Relaxed crystal structures

SrCaS2 (P4/mmm), relaxed in r2SCAN+rVV10:
{"group": "P4/mmm", "cell": {"a": 4.144, "c": 5.858}, "sites": [["Sr", "1a", 0, 0, 0], ["Ca", "1d", 0.5, 0.5, 0.5], ["S", "1b", 0, 0, 0.5], ["S", "1c", 0.5, 0.5, 0]]}

SrCaO2 (R-3m), relaxed in r2SCAN+rVV10:
{"group": "R-3m", "cell": {"a": 3.504, "c": 17.236}, "sites": [["Sr", "3a", 0, 0, 0], ["Ca", "3b", 0, 0, 0.5], ["O", "6c", 0, 0, 0.2451]]}

SrCaHf2O6 (Pmc21), relaxed in r2SCAN+rVV10:
{"group": "Pmc2_1", "cell": {"a": 8.051, "b": 5.645, "c": 5.754}, "sites": [["Sr", "2a", 0, 0.7396, 0.028], ["Ca", "2b", 0.5, 0.7572, 0.9457], ["Hf", "4c", 0.255, 0.749, 0.4907], ["O", "2a", 0, 0.8248, 0.4747], ["O", "2b", 0.5, 0.6502, 0.5286], ["O", "4c", 0.2115, 0.4564, 0.2839], ["O", "4c", 0.3035, 0.046, 0.6965]]}

SrCaSiO4 (P21/c), relaxed in r2SCAN+rVV10:
{"group": "P2_1/n", "cell": {"a": 5.539, "b": 6.919, "c": 9.351, "beta": 92.31}, "sites": [["Sr", "4e", 0.2604, 0.3446, 0.5795], ["Ca", "4e", 0.2686, 0.9982, 0.3006], ["Si", "4e", 0.2431, 0.7804, 0.5815], ["O", "4e", 0.2726, 0.0093, 0.561], ["O", "4e", 0.0092, 0.7295, 0.6752], ["O", "4e", 0.4866, 0.6887, 0.6591], ["O", "4e", 0.2114, 0.6722, 0.4255]]}

SrCaBe2O4 (I-4), relaxed in r2SCAN+rVV10:
{"group": "I-4", "cell": {"a": 5.109, "c": 6.508}, "sites": [["Be", "2a", 0, 0, 0], ["Be", "2c", 0, 0.5, 0.25], ["Sr", "2b", 0, 0, 0.5], ["Ca", "2d", 0, 0.5, 0.75], ["O", "8g", 0.1381, 0.2418, 0.1318]]}

SrCaBe2O4 (P21), relaxed in r2SCAN+rVV10:
{"group": "P2_1", "cell": {"a": 5.319, "b": 6.739, "c": 5.26, "beta": 112.52}, "sites": [["Sr", "2a", 0.6699, 0.065, 0.0718], ["Ca", "2a", 0.3392, 0.9244, 0.4353], ["Be", "2a", 0.1025, 0.1293, 0.8113], ["Be", "2a", 0.8899, 0.8496, 0.6712], ["O", "2a", 0.2174, 0.9031, 0.8093], ["O", "2a", 0.768, 0.0849, 0.6523], ["O", "2a", 0.1992, 0.2003, 0.1339], ["O", "2a", 0.2265, 0.2683, 0.6394]]}

SrCaBe2O4 (Pc), relaxed in r2SCAN+rVV10:
{"group": "Pc", "cell": {"a": 5.348, "b": 6.848, "c": 5.187, "beta": 113.53}, "sites": [["Sr", "2a", 0.655, 0.8191, 0.32], ["Ca", "2a", 0.3268, 0.6601, 0.6717], ["Be", "2a", 0.0757, 0.89, 0.062], ["Be", "2a", 0.8684, 0.6105, 0.9114], ["O", "2a", 0.1989, 0.6623, 0.0494], ["O", "2a", 0.744, 0.834, 0.8845], ["O", "2a", 0.1634, 0.9377, 0.3984], ["O", "2a", 0.7533, 0.5159, 0.6026]]}

LiSrCaAlO4 (P21), relaxed in r2SCAN+rVV10:
{"group": "P2_1", "cell": {"a": 5.548, "b": 7.111, "c": 5.609, "beta": 110.78}, "sites": [["Sr", "2a", 0.6835, 0.065, 0.0643], ["Ca", "2a", 0.3934, 0.8857, 0.4439], ["Al", "2a", 0.117, 0.0962, 0.8236], ["Li", "2a", 0.8962, 0.8016, 0.6313], ["O", "2a", 0.2511, 0.8819, 0.7721], ["O", "2a", 0.7787, 0.0778, 0.662], ["O", "2a", 0.1853, 0.1162, 0.1574], ["O", "2a", 0.2867, 0.2655, 0.7177]]}

SrCaHf2O6 (R3), relaxed in r2SCAN+rVV10:
{"group": "R3", "cell": {"a": 5.707, "c": 14.101}, "sites": [["Sr", "3a", 0, 0, 0.267], ["Ca", "3a", 0, 0, 0.7822], ["Hf", "3a", 0, 0, 0.0121], ["Hf", "3a", 0, 0, 0.5101], ["O", "9b", 0.574, 0.0113, 0.2521], ["O", "9b", 0.4119, 0.0048, 0.7549]]}

SrCaBe3O5 (P3), relaxed in r2SCAN+rVV10:
{"group": "P3", "cell": {"a": 4.512, "c": 6.711}, "sites": [["Be", "1a", 0, 0, 0], ["Be", "1b", "1/3", "2/3", 0.1036], ["Be", "1c", "2/3", "1/3", 0.9065], ["O", "3d", 0.3345, -0.0038, 0.0016], ["O", "1b", "1/3", "2/3", 0.3463], ["O", "1c", "2/3", "1/3", 0.6725], ["Sr", "1c", "2/3", "1/3", 0.3235], ["Ca", "1b", "1/3", "2/3", 0.6929]]}

SrCaHf2O6 (Pmn21), relaxed in r2SCAN+rVV10:
{"group": "Pmn2_1", "cell": {"a": 8.038, "b": 5.759, "c": 5.649}, "sites": [["Sr", "2a", 0, 0.7803, 0.992], ["Ca", "2a", 0, 0.3004, 0.5125], ["Hf", "4b", 0.2492, 0.2472, -0.0008], ["O", "2a", 0, 0.2271, 0.1008], ["O", "2a", 0, 0.7184, 0.4232], ["O", "4b", 0.1995, 0.0485, 0.6983], ["O", "4b", 0.2063, 0.5329, 0.7822]]}

SrCaOBrCl (C2/m), relaxed in r2SCAN:
{"group": "I2/m", "cell": {"a": 6.929, "b": 6.202, "c": 11.391, "beta": 88.8}, "sites": [["O", "4g", 0, 0.2584, 0], ["Sr", "4i", 0.2037, 0, 0.0893], ["Ca", "4i", 0.3255, 0, 0.5955], ["Br", "4i", 0.1222, 0, 0.3562], ["Cl", "4i", 0.3623, 0, 0.8418]]}

SrCaHf2O6 (P21/m), relaxed in r2SCAN+rVV10:
{"group": "P2_1/m", "cell": {"a": 5.653, "b": 8.063, "c": 5.743, "beta": 90.21}, "sites": [["Sr", "2e", 0.9929, 0.25, 0.0366], ["Ca", "2e", 0.5077, 0.25, 0.5396], ["Hf", "2c", 0, 0, 0.5], ["Hf", "2b", 0.5, 0, 0], ["O", "2e", 0.0937, 0.25, 0.4929], ["O", "2e", 0.4251, 0.25, 0.9543], ["O", "4f", 0.7027, 0.0533, 0.2964], ["O", "4f", 0.7948, 0.0351, 0.7935]]}

SrCaHf2O6 (P42/nmc), relaxed in r2SCAN+rVV10:
{"group": "P4_2/nmc", "origin": 2, "cell": {"a": 8.063, "c": 8.066}, "sites": [["Sr", "4d", 0.25, 0.25, 0.2286], ["Ca", "2a", 0.75, 0.25, 0.75], ["Ca", "2b", 0.75, 0.25, 0.25], ["Hf", "8e", 0, 0, 0], ["O", "8g", 0.25, 0.0477, 0.9662], ["O", "8g", 0.25, 0.5411, 0.5519], ["O", "8f", 0.4558, 0.5442, 0.25]]}

SrCaHf2O6 (P42mc), relaxed in r2SCAN+rVV10:
{"group": "P4_2mc", "cell": {"a": 8.058, "c": 8.072}, "sites": [["Sr", "2a", 0, 0, 0.2346], ["Sr", "2b", 0.5, 0.5, 0.7773], ["Ca", "2c", 0, 0.5, 0.3055], ["Ca", "2c", 0, 0.5, 0.7539], ["Hf", "8f", 0.2468, 0.2539, 0.0085], ["O", "4d", 0.2014, 0, 0.4687], ["O", "4e", 0.294, 0.5, 0.5373], ["O", "4d", 0.2941, 0, 0.0523], ["O", "4e", 0.2147, 0.5, 0.9446], ["O", "8f", 0.2042, 0.2946, 0.2558]]}
